Relaxed structures: amorphous SiO2/HfO2 with an oxide layer of 50% Pr and 50% V

Each slab has the added oxide between SiO2 below and HfO2 above. Learned potentials melted, quenched and relaxed it. DFT then relaxed only its middle, for up to 12 steps.

A slab (Hf24O112Pr4Si24V4), relaxed in r2SCAN:
168
Lattice="10.5 0 0 0 10.5 0 0 0 30" pbc="T T F"
O 6.755 5.609 5.449
O 3.919 6.022 5.439
O 9.316 6.219 5.456
O 10.026 8.776 5.455
O 8.464 3.611 5.623
O 1.366 6.71 5.621
O 8.96 0.891 5.838
Si 8.218 5.173 6.022
Si 10.4 7.28 6.023
O 2.693 2.35 6.136
Si 5.292 5.45 6.122
O 5.055 3.831 6.19
O 0.951 0.298 6.303
Si 9.948 10.167 6.305
Si 8.991 2.382 6.542
Si 2.692 6.386 6.473
O 4.995 1.237 6.83
Si 4.161 2.634 6.807
O 0.071 2.704 6.814
Si 1.38 1.749 6.901
O 3.12 7.67 7.367
O 5.299 9.043 7.441
O 5.401 6.365 7.489
O 2.547 5.173 7.566
O 8.339 5.241 7.641
O 10.437 7.407 7.654
O 9.418 9.768 7.803
O 8.08 2.36 7.896
Si 5.199 0.071 7.956
Si 4.609 7.704 8.024
O 3.86 3.095 8.329
O 1.715 1.569 8.464
O 6.625 0.3 8.664
Si 9.597 8.398 8.653
O 3.906 0.121 8.934
Si 3.162 4.442 8.894
O 8.208 7.57 8.923
Si 8.342 5.941 9.082
Si 7.593 1.539 9.21
Si 2.43 0.494 9.445
O 1.673 9.567 9.448
O 1.748 4.359 9.747
O 9.81 5.578 9.694
O 4.644 7.798 9.66
O 4.102 5.332 9.856
O 6.65 2.61 9.957
O 1.469 7.016 9.964
O 7.261 5.441 10.115
O 8.527 0.704 10.191
O 9.995 8.641 10.216
Si 0.8 5.557 10.324
Si 1.136 8.502 10.532
Si 4.327 6.631 10.812
O 2.474 1.052 10.923
Pr 7.512 9.311 10.898
O 4.404 2.835 11.224
Si 6.005 2.704 11.437
Si 6.983 5.542 11.741
O 5.644 6.494 11.709
O 0.698 5.515 11.94
O 3.229 6.967 11.934
Si 3.162 2.079 11.963
O 1.51 8.799 12.045
O 6.382 1.306 12.196
O 6.574 4.019 12.182
O 1.963 3.139 12.251
O 7.933 6.325 12.705
Si 2.772 8.195 12.966
O 7.43 9.585 13.024
O 4.021 9.216 13.05
V 1.058 4.277 13.16
O 3.697 1.416 13.26
Si 7.18 0.616 13.48
O 8.571 1.387 13.586
O 10.063 3.526 13.633
O 1.968 4.697 14.409
O 2.251 7.893 14.446
Si 9.616 2.207 14.489
Hf 4.342 0.018 14.58
O 0.447 1.288 14.657
O 6.241 0.607 14.79
Pr 6.668 6.572 14.961
O 6.462 4.312 15.633
O 4.376 6.28 15.554
O 3.183 1.3 15.687
O 8.732 5.463 15.789
O 8.892 2.628 15.852
O 4.435 9.149 15.974
V 1.533 1.257 16.068
Hf 3.105 7.576 16.293
V 7.992 4.123 16.359
Pr 3.517 4.265 16.63
O 1.297 2.749 16.824
O 1.244 10.351 16.906
O 1.934 6.049 16.989
O 6.971 7.407 16.99
Pr 6.281 9.94 17.735
O 5.322 3.071 17.784
O 7.845 4.197 18.076
O 4.456 5.651 18.194
O 4.474 0.539 18.339
O 2.465 8.267 18.294
Hf 6.229 6.529 18.648
O 10.085 1.187 18.65
O 7.188 1.453 18.694
O 10.405 4.761 18.661
O 5.199 8.209 18.703
O 10.433 8.167 18.695
Hf 1.141 6.483 18.82
Hf 0.852 2.895 18.916
O 2.596 3.941 18.98
Hf 1.109 9.964 19.008
V 6.285 2.959 19.118
O 2.033 1.332 19.309
O 7.897 9.673 19.618
O 6.151 4.647 19.712
O 7.947 6.552 19.774
Hf 3.84 0.873 20.113
Hf 8.733 1.067 20.081
Hf 8.938 4.707 20.118
Hf 4.036 4.837 20.084
Hf 3.794 8.18 20.132
O 2.602 6.396 20.178
Hf 9.086 8.176 20.202
O 4.908 2.712 20.446
O 7.896 2.962 20.393
O 2.488 9.717 20.427
O 10.396 3.034 20.648
O 10.332 6.397 20.643
O 10.272 9.95 20.628
O 5.109 6.58 20.661
O 5.047 9.855 20.712
O 3.894 1.168 22.282
O 9.145 1.173 22.279
O 3.898 4.669 22.282
O 9.148 4.674 22.281
O 3.9 8.174 22.285
O 9.151 8.166 22.282
O 1.169 1.168 22.475
O 6.419 1.169 22.479
O 1.173 4.669 22.477
O 6.423 4.67 22.476
O 1.178 8.168 22.476
O 6.425 8.167 22.478
Hf 0.055 2.919 22.763
Hf 5.305 2.92 22.766
Hf 0.057 6.419 22.766
Hf 5.309 6.418 22.766
Hf 0.058 9.917 22.762
Hf 5.306 9.917 22.767
Hf 2.64 1.167 23.864
Hf 7.89 1.169 23.864
Hf 2.64 4.666 23.866
Hf 7.892 4.669 23.865
Hf 2.644 8.167 23.867
Hf 7.894 8.168 23.866
O 3.932 2.918 24.234
O 9.182 2.921 24.232
O 3.935 6.416 24.235
O 9.186 6.418 24.238
O 3.935 9.919 24.24
O 9.184 9.921 24.23
O 1.491 2.916 24.292
O 6.742 2.92 24.293
O 1.494 6.419 24.296
O 6.745 6.418 24.295
O 1.493 9.916 24.291
O 6.744 9.917 24.293

A slab (Hf24O112Pr4Si24V4), relaxed in r2SCAN:
168
Lattice="10.5 0 0 0 10.5 0 0 0 30" pbc="T T F"
O 9.346 1.275 5.437
O 10.116 6.56 5.422
O 10.09 9.16 5.353
O 9.196 4.045 5.568
O 2.081 8.043 5.662
Si 0.441 7.893 5.934
O 7.469 5.895 6.103
Si 9.2 10.285 6.128
Si 9.087 5.543 6.213
O 7.614 9.796 6.225
O 4.703 9.292 6.252
O 5.853 1.203 6.419
Si 9.341 2.633 6.357
O 4.55 5.86 6.409
Si 3.198 8.731 6.734
Si 6.062 10.117 6.764
O 5.995 3.833 6.88
Si 6.083 5.442 6.876
O 8.076 2.392 7.337
O 0.166 2.857 7.259
O 2.293 9.936 7.328
Si 6.465 2.39 7.362
O 10.027 10.475 7.534
Si 3.392 6.002 7.61
O 0.282 7.858 7.575
O 1.754 5.787 7.677
O 9.614 5.577 7.79
O 3.493 7.612 7.887
Si 1.002 10.329 8.228
O 6.267 6.156 8.319
Si 0.398 6.431 8.386
O 6.15 9.936 8.38
O 3.85 4.76 8.58
O 1.461 1.271 8.809
Si 0.568 2.601 8.801
O 6.029 2.026 8.879
O 1.476 3.817 9.357
Si 5.907 0.474 9.58
O 9.706 2.531 9.6
O 0.789 9.587 9.642
Si 3.001 4.058 9.836
Si 6.596 6.294 9.882
O 0.522 6.782 9.944
O 4.394 0.267 10.18
O 3.534 2.605 10.27
O 8.178 6.485 10.297
O 5.896 7.661 10.442
O 6.215 4.852 10.581
O 6.795 10.246 10.769
Si 3.47 1.215 11.078
Si 0.604 10.298 11.099
Si 9.502 2.366 11.196
O 2.936 4.803 11.284
O 9.84 0.756 11.398
O 7.977 2.881 11.353
O 1.985 0.649 11.464
Si 0.655 7.401 11.462
Si 6.377 8.819 11.533
Si 7.001 4.082 11.801
Si 8.416 6.617 11.917
O 2.174 7.195 11.925
O 0.383 8.941 11.933
O 0.078 3.205 12
O 9.983 6.63 12.289
O 7.628 8.001 12.342
Si 3.02 5.935 12.496
O 4.006 1.554 12.599
O 7.76 5.291 12.596
O 5.931 3.343 12.736
O 5.342 9.098 12.707
O 4.519 6.246 12.864
Pr 1.794 3.067 13.346
Si 5.112 2.28 13.581
O 2.148 5.351 13.75
O 8.566 2.366 14.072
Pr 5.536 7.557 14.347
O 5.941 1.192 14.447
O 4.106 3.207 14.492
O 0.617 1.312 14.646
O 0.212 3.915 14.922
V 9.789 2.454 15.086
O 7.484 6.569 15.127
O 4.113 5.82 15.684
V 5.556 0.411 16.029
O 3.893 0.661 16.046
V 4.233 4.206 16.024
Pr 1.315 5.775 16.044
Pr 1.68 0.082 16.295
O 5.874 9.206 16.276
O 5.793 3.767 16.499
V 8.415 6.616 16.494
O 2.292 8.35 16.523
O 2.632 3.757 16.613
O 9.425 8.021 16.576
O 9.236 2.213 16.73
O 9.463 5.326 16.716
O 6.355 1.264 17.236
O 7.442 6.782 17.976
O 1.049 1.808 18.194
O 0.842 7.084 18.331
O 4.342 7.152 18.298
O 0.764 9.687 18.338
Hf 9.691 3.172 18.394
O 0.844 4.423 18.364
O 4.281 4.451 18.398
O 4.164 1.945 18.464
Hf 5.909 3.079 18.468
O 7.797 3.962 18.522
Hf 2.623 8.269 18.547
O 7.836 9.411 18.499
O 4.271 9.66 18.459
Hf 5.961 8.392 18.598
Hf 9.676 8.385 18.619
Hf 2.557 3.131 18.739
O 9.392 1.589 19.644
Hf 7.792 0.33 19.941
Hf 0.83 0.529 19.89
Hf 4.271 0.53 19.916
O 6.226 1.59 19.897
Hf 7.75 5.566 19.857
Hf 0.776 5.757 19.912
Hf 4.342 5.811 19.899
O 9.398 6.863 19.923
O 2.57 6.861 20.101
O 6.13 6.908 20.07
O 2.498 1.663 20.27
O 5.998 4.345 20.312
O 9.59 4.361 20.323
O 2.482 9.626 20.291
O 6.015 9.586 20.339
O 2.515 4.372 20.365
O 9.624 9.623 20.366
O 0.786 0.25 22.009
O 4.297 0.245 22.013
O 7.797 0.249 22.011
O 0.781 5.498 22.006
O 4.296 5.494 22.008
O 7.785 5.5 22.009
O 0.786 2.974 22.2
O 4.289 2.968 22.197
O 7.787 2.973 22.202
O 0.791 8.224 22.195
O 4.294 8.221 22.201
O 7.792 8.223 22.206
Hf 2.538 4.088 22.487
Hf 6.038 4.091 22.492
Hf 9.535 4.092 22.49
Hf 2.542 9.34 22.492
Hf 6.045 9.34 22.495
Hf 9.542 9.344 22.493
Hf 0.787 1.507 23.591
Hf 4.29 1.507 23.592
Hf 7.789 1.507 23.592
Hf 0.788 6.758 23.586
Hf 4.291 6.754 23.589
Hf 7.791 6.754 23.593
O 2.539 0.215 23.96
O 6.046 0.216 23.964
O 9.542 0.216 23.966
O 2.538 2.656 24.017
O 6.035 2.658 24.021
O 9.537 2.659 24.019
O 2.538 5.465 23.951
O 6.04 5.465 23.965
O 9.536 5.466 23.962
O 2.539 7.905 24.017
O 6.039 7.906 24.023
O 9.545 7.907 24.019

A slab (Hf24O112Pr4Si24V4), relaxed in r2SCAN:
168
Lattice="10.5 0 0 0 10.5 0 0 0 30" pbc="T T F"
O 8.869 8.301 5.434
O 10.175 5.834 5.556
O 0.759 0.532 5.692
O 0.396 3.266 5.737
O 6.502 7.397 5.681
O 6.655 10.052 5.684
O 6.299 2.237 5.821
O 8.28 4 5.836
O 0.887 8.255 5.996
Si 10.03 7.358 6.122
Si 7.415 8.677 6.079
Si 9.808 4.388 6.23
O 5.803 4.938 6.234
Si 6.811 3.659 6.427
Si 0.844 1.93 6.542
Si 6.358 0.833 6.665
Si 0.954 9.727 6.678
Si 6.037 6.415 6.877
O 2.39 1.992 7.105
O 2.43 9.941 7.346
O 4.859 0.7 7.382
O 4.779 7.23 7.519
O 7.738 0.859 7.564
O 10.222 1.77 7.742
O 9.678 7.114 7.685
O 7.6 8.695 7.721
O 10.159 9.803 7.699
Si 3.263 0.778 7.816
O 9.866 4.404 7.845
O 6.827 3.411 8.024
O 7.197 6.24 8.035
Si 9.21 0.554 8.211
Si 8.287 7.394 8.454
O 2.878 5.903 8.586
O 4.265 3.652 8.843
O 1.591 3.58 8.902
Si 3.914 7.117 8.862
Si 0.109 4.185 9.24
Si 5.871 3.517 9.325
Si 2.91 4.432 9.287
O 3.185 0.674 9.433
O 3.263 8.5 9.409
O 9.079 0.482 9.816
O 5.052 6.873 10.023
O 7.882 7.216 10.064
O 6.072 2.139 10.166
O 9.66 3.32 10.214
O 6.433 4.737 10.212
O 0.451 5.475 10.153
Si 3.72 9.835 10.202
O 5.345 10.05 10.318
Si 6.494 6.329 10.583
O 2.82 4.793 10.855
Si 5.964 0.846 11.105
Si 8.986 0.517 11.431
Si 1.435 5.453 11.533
O 0.934 7.154 11.669
O 3.144 9.805 11.725
O 7.378 0.41 11.809
Si 9.624 3.478 11.845
O 9.71 9.679 12.011
O 9.504 1.859 12.197
O 6.347 6.45 12.195
O 0.643 4.084 12.338
O 4.967 1.125 12.357
O 8.596 4.532 12.419
V 10.354 8.094 12.601
Si 3.874 0.083 12.987
O 2.307 5.706 12.972
O 9.17 7.132 13.152
Pr 4.118 7.126 13.701
O 2.772 0.937 13.781
Hf 7.445 5.653 13.769
O 4.63 9.484 13.871
O 0.861 8.478 13.985
O 6.858 3.767 14.121
Hf 1.593 4.413 14.357
O 6.97 7.947 14.491
Pr 6.898 10.207 14.682
O 5.55 5.894 14.793
O 10.38 4.886 15.025
Si 2.552 1.81 15.112
O 1.018 2.337 15.068
O 3.261 3.312 15.213
Si 6.734 2.753 15.324
O 5.467 1.714 15.381
O 8 1.756 15.437
O 2.379 6.03 15.389
O 9.576 10.144 15.498
V 0.201 8.884 15.62
O 7.877 5.849 15.898
Hf 6.321 7.163 16.221
O 4.203 7.576 16.317
O 9.881 7.618 16.316
O 3.128 1.157 16.47
O 1.521 9.266 16.562
Pr 9.929 1.702 16.748
O 6.319 3.56 16.734
Hf 9.776 5.6 16.758
O 6.635 9.206 16.854
V 3.051 6.351 16.959
Hf 4.392 2.785 17.051
O 9.022 3.788 17.335
O 3.774 4.904 17.326
O 1.16 5.901 17.667
O 5.982 6.261 18.133
Pr 3.091 9.966 18.181
O 5.229 0.974 18.276
Hf 7.273 4.513 18.295
O 1.169 0.921 18.417
O 8.313 1.034 18.542
O 8.644 6.064 18.466
O 3.008 7.289 18.625
Hf 6.746 10.005 18.654
O 3.366 2.669 18.844
O 5.758 3.611 19.265
O 5.179 8.875 19.381
O 8.156 8.891 19.478
O 1.123 3.919 19.647
Hf 1.589 5.794 19.651
O 8.392 3.361 19.823
Hf 4.965 6.934 19.79
Hf 1.625 2.054 19.927
Hf 4.953 2.02 20.032
V 8.52 1.758 20.135
Hf 8.551 7.134 20.114
O 3.255 0.811 20.518
O 6.804 0.951 20.519
O 10.157 1.255 20.527
O 6.797 6.201 20.546
O 10.384 6.358 20.532
O 3.417 5.82 20.576
O 1.531 2.076 22.192
O 5.035 2.071 22.192
O 8.54 2.075 22.196
O 1.535 7.326 22.204
O 5.037 7.321 22.201
O 8.543 7.324 22.2
O 1.538 4.799 22.4
O 5.035 4.795 22.39
O 8.54 4.798 22.395
O 1.539 10.046 22.392
O 5.04 10.044 22.386
O 8.543 10.046 22.39
Hf 3.29 0.661 22.672
Hf 6.791 0.662 22.675
Hf 10.29 0.665 22.678
Hf 3.288 5.913 22.688
Hf 6.787 5.912 22.681
Hf 10.289 5.915 22.689
Hf 1.537 3.324 23.782
Hf 5.036 3.324 23.777
Hf 8.537 3.326 23.782
Hf 1.54 8.58 23.787
Hf 5.041 8.578 23.782
Hf 8.542 8.578 23.783
O 3.285 2.03 24.143
O 6.787 2.031 24.148
O 10.287 2.033 24.153
O 3.289 4.472 24.215
O 6.784 4.472 24.205
O 10.287 4.475 24.215
O 3.29 7.285 24.159
O 6.792 7.282 24.153
O 10.289 7.285 24.162
O 3.293 9.727 24.206
O 6.791 9.724 24.204
O 10.291 9.729 24.21

A slab (Hf24O112Pr4Si24V4), relaxed in r2SCAN:
168
Lattice="10.5 0 0 0 10.5 0 0 0 30" pbc="T T F"
O 4.819 0.511 5.45
O 2.461 5.691 5.614
O 5.513 8.206 5.602
O 1.726 8.403 5.717
O 7.354 10.024 5.718
O 10.147 10.12 5.69
O 2.208 0.648 5.778
O 3.628 3.132 5.804
O 5.112 5.533 5.791
O 7.657 6.452 5.755
O 10.402 6.494 5.984
Si 5.764 9.775 6.045
Si 3.611 1.467 6.127
Si 3.704 4.766 6.217
Si 6.106 6.777 6.194
Si 1.202 9.896 6.197
Si 1.471 6.856 6.252
Si 8.765 9.824 6.535
Si 8.962 6.721 6.726
O 8.879 8.307 7.131
O 8.666 0.412 7.724
O 3.866 1.414 7.727
O 5.441 9.821 7.653
O 3.632 4.993 7.837
O 6.324 6.992 7.799
O 1.096 9.805 7.801
O 8.414 3.063 7.872
O 1.766 6.825 7.861
O 8.94 5.704 8.006
Si 5.03 0.634 8.544
Si 7.987 1.631 8.521
O 6.371 1.542 8.594
Si 3.048 6.274 8.682
Si 8.961 4.293 8.802
O 4.09 7.516 8.88
O 1.248 1.578 9.046
O 0.04 3.918 9.163
Si 5.671 7.312 9.224
Si 0.936 10.493 9.201
O 9.997 10.334 9.908
O 4.45 0.26 9.983
Si 0.9 2.83 10.027
O 8.344 1.549 10.128
O 8.08 4.354 10.14
O 2.396 6.006 10.142
O 6.387 8.515 10.064
O 1.945 9.653 10.135
O 5.749 6.06 10.226
O 2.345 3.191 10.718
Si 9.702 0.819 11.2
O 4.75 4.155 11.2
O 0.007 2.251 11.255
Pr 7.002 3.054 11.511
Si 4.379 0.251 11.602
Si 2.307 6.466 11.682
Si 6.53 8.63 11.69
Si 1.681 9.522 11.722
Si 3.577 3.218 11.763
Si 5.32 5.783 11.786
O 4.469 1.837 11.989
O 1.656 7.918 12.083
O 5.706 9.988 12.103
O 8.058 8.898 12.195
O 0.359 10.325 12.177
O 3.8 6.288 12.283
O 3.074 10.139 12.308
O 1.307 5.418 12.443
O 6.002 7.304 12.435
O 8.6 0.896 12.48
O 6.317 4.924 12.817
O 3.088 3.665 13.257
Si 8.39 10.019 13.342
Si 1.863 4.609 13.745
O 9.109 5.364 14.171
O 0.723 3.609 14.351
O 9.498 9.555 14.445
O 7.178 10.118 14.421
Pr 6.482 6.063 14.827
O 2.058 5.774 14.854
Pr 10.371 7.421 15.035
V 9.758 4.166 15.122
O 8.753 2.815 15.247
O 3.992 10.267 15.296
O 7.995 7.617 15.362
V 8.048 9.395 15.905
O 4.454 6.159 16.029
O 6.713 4.267 16.336
O 1.781 7.764 16.424
V 2.789 6.402 16.508
V 4.953 10.348 16.545
O 10.1 5.057 16.582
O 6.091 9.006 16.62
O 8.12 0.406 16.656
O 5.688 1.448 16.812
Hf 7.508 2.538 16.874
O 9.581 8.667 16.881
O 2.279 5.133 17.487
Pr 5.041 4.939 18.138
O 4.08 10.201 18.146
O 9.094 2.842 18.24
O 3.694 7.101 18.305
O 3.936 2.945 18.602
Hf 0.196 4.836 18.595
O 6.49 6.83 18.626
O 1.268 10.318 18.641
O 6.578 2.999 18.678
O 1.175 3.083 18.732
Hf 10.486 8.688 18.69
O 0.761 6.774 18.816
O 9.272 10.351 18.847
Hf 5.282 8.442 18.917
O 6.441 10.202 18.929
Hf 5.212 1.443 19.064
Hf 10.452 1.45 19.134
O 8.981 5.061 19.691
O 8.961 8.21 19.983
Hf 2.504 6.728 20.074
Hf 2.672 3.253 20.154
Hf 7.88 3.257 20.199
O 3.677 5.07 20.157
Hf 7.694 6.631 20.218
Hf 2.578 10.172 20.207
O 3.8 8.526 20.324
Hf 7.888 10.181 20.259
O 3.777 1.298 20.456
O 1.218 4.918 20.546
O 9.053 1.6 20.579
O 1.236 8.546 20.61
O 1.258 1.427 20.692
O 6.522 1.511 20.689
O 6.613 4.892 20.686
O 6.494 8.405 20.681
O 2.412 3.201 22.302
O 7.665 3.202 22.32
O 2.408 6.7 22.302
O 7.66 6.705 22.319
O 2.413 10.214 22.303
O 7.668 10.211 22.32
O 5.139 3.204 22.512
O 10.382 3.201 22.506
O 5.134 6.705 22.506
O 10.38 6.7 22.503
O 5.14 10.206 22.511
O 10.385 10.203 22.508
Hf 1 1.453 22.788
Hf 6.254 1.455 22.805
Hf 0.996 4.951 22.786
Hf 6.25 4.954 22.802
Hf 0.994 8.452 22.785
Hf 6.249 8.454 22.803
Hf 3.659 3.203 23.893
Hf 8.916 3.199 23.903
Hf 3.658 6.703 23.89
Hf 8.914 6.699 23.902
Hf 3.662 10.206 23.891
Hf 8.919 10.201 23.903
O 2.369 1.458 24.264
O 4.809 1.453 24.325
O 7.623 1.454 24.282
O 10.066 1.45 24.323
O 2.365 4.955 24.259
O 4.805 4.956 24.32
O 7.618 4.953 24.276
O 10.062 4.95 24.321
O 10.062 8.448 24.318
O 2.365 8.455 24.254
O 4.804 8.454 24.322
O 7.619 8.454 24.276

A slab (Hf24O112Pr4Si24V4), relaxed in r2SCAN:
168
Lattice="10.5 0 0 0 10.5 0 0 0 30" pbc="T T F"
O 3.032 5.545 5.341
O 3.666 2.724 5.418
O 1.016 7.548 5.375
O 8.821 7.913 5.642
O 10.329 9.98 5.566
O 4.324 0.111 5.802
O 6.169 8.656 5.766
O 1.853 0.997 5.949
O 6.963 6.157 6.006
Si 2.386 6.914 6.023
O 3.54 8.05 6.003
Si 10.304 8.427 6.044
O 9.912 2.078 6.062
Si 3.625 4.202 6.107
Si 3.38 1.358 6.269
Si 7.364 7.682 6.309
Si 4.714 9.126 6.347
Si 0.332 0.782 6.384
O 7.902 3.769 6.494
O 5.187 4.408 6.475
O 10.488 4.592 6.786
Si 9.413 3.357 6.93
Si 6.7 4.818 6.852
O 2.556 3.998 7.331
O 1.871 6.428 7.506
Si 1.29 4.928 7.742
O 10.494 8.426 7.674
O 3.558 1.579 7.876
O 7.48 7.823 7.909
O 4.841 9.188 7.948
O 0.295 0.471 7.988
O 9.469 2.91 8.49
O 6.757 5.049 8.463
Si 10.331 9.633 8.764
O 4.723 3.605 9.09
O 0.83 4.736 9.23
O 8.791 9.701 9.232
Si 4.15 2.083 9.267
Si 7.735 8.477 9.345
Si 5.025 9.718 9.53
O 5.155 0.85 9.632
Si 5.674 4.765 9.628
Si 10.157 3.747 9.763
O 4.634 5.97 9.912
O 6.423 9.084 10.008
O 0.709 9.192 10.03
O 2.204 6.977 10.27
O 8.223 7.262 10.269
O 2.973 2.158 10.351
O 9.168 4.801 10.499
O 4 9.233 10.708
O 0.51 2.908 10.843
Si 3.364 6.056 10.934
O 6.45 4.323 10.972
Si 1.157 7.982 10.996
Si 9.073 6.279 11.191
Si 2.087 3.091 11.317
O 2.741 4.605 11.32
O 10.448 7.039 11.536
O 3.944 6.967 12.171
Si 3.586 8.608 12.193
O 1.934 8.702 12.223
V 7.253 4.449 12.538
O 8.23 5.971 12.559
O 2.135 2.457 12.774
O 8.288 3.066 12.883
O 6.13 4.759 13.597
O 4.117 9.144 13.584
O 8.851 0.645 13.983
Si 8.954 2.242 14.155
O 0.003 2.679 14.31
Si 1.629 2.751 14.288
Pr 5.873 7.466 14.562
O 7.886 8.702 14.598
O 2.104 4.229 14.679
O 1.527 7.112 14.668
O 2.295 1.513 15.158
O 4.745 2.877 15.154
Pr 2.003 9.406 15.235
Si 8.654 10.006 15.167
O 8.07 2.702 15.413
V 2.346 5.837 15.51
O 10.121 9.417 15.59
O 7.302 6.113 15.665
Pr 9.409 6.971 15.731
O 4.033 6.215 15.793
V 3.876 1.967 16.119
O 7.79 0.245 16.389
O 4.839 0.639 16.645
O 5.902 8.295 16.747
O 1.422 5.722 16.826
V 7.742 2.233 17.107
O 2.584 8.867 17.223
O 3.18 2.927 17.377
O 6.635 3.48 17.489
Pr 5.923 6.069 17.632
Hf 6.213 9.921 17.744
O 9.254 2.555 17.753
O 8.965 7.233 17.834
O 6.951 1.323 18.57
O 4.063 6.96 18.937
Hf 2.766 8.437 19.113
O 7.868 9.443 19.099
O 4.681 9.736 19.096
O 0.633 9.776 19.095
O 0.984 4.515 19.234
O 4.631 4.467 19.163
Hf 2.771 3.377 19.297
O 1.049 7.304 19.277
Hf 9.699 8.284 19.305
Hf 6.092 3.031 19.642
Hf 9.958 3.19 19.629
O 8.011 4.038 19.55
O 1.312 2.048 19.83
O 4.177 2.03 19.901
O 6.417 6.543 20.053
O 9.44 1.493 20.56
Hf 7.852 0.163 20.73
Hf 0.753 0.326 20.709
Hf 4.443 5.901 20.693
O 9.524 6.802 20.699
Hf 4.633 0.282 20.803
Hf 7.925 5.552 20.846
Hf 1.057 5.912 20.759
O 6.373 1.554 21.001
O 2.69 9.917 20.998
O 2.789 4.441 21.127
O 2.77 7.008 21.108
O 9.633 9.522 21.236
O 6.132 4.322 21.303
O 9.836 4.332 21.298
O 6.206 9.545 21.328
O 0.952 0.263 22.906
O 4.46 0.265 22.901
O 7.963 0.259 22.91
O 0.949 5.511 22.906
O 4.458 5.51 22.902
O 7.954 5.51 22.906
O 0.953 2.986 23.095
O 4.456 2.989 23.095
O 7.953 2.982 23.095
O 0.957 8.238 23.097
O 4.461 8.24 23.086
O 7.963 8.235 23.097
Hf 2.704 4.106 23.388
Hf 6.207 4.107 23.389
Hf 9.702 4.105 23.388
Hf 2.71 9.358 23.384
Hf 6.214 9.358 23.384
Hf 9.71 9.358 23.395
Hf 0.955 1.522 24.487
Hf 4.457 1.523 24.484
Hf 7.955 1.521 24.49
Hf 0.954 6.772 24.486
Hf 4.457 6.775 24.479
Hf 7.956 6.77 24.488
O 2.711 0.234 24.851
O 6.208 0.234 24.853
O 9.71 0.233 24.867
O 2.704 2.675 24.915
O 6.205 2.675 24.919
O 9.704 2.673 24.915
O 2.705 5.486 24.852
O 6.207 5.484 24.858
O 9.704 5.481 24.858
O 2.71 7.925 24.909
O 6.205 7.926 24.909
O 9.707 7.923 24.922
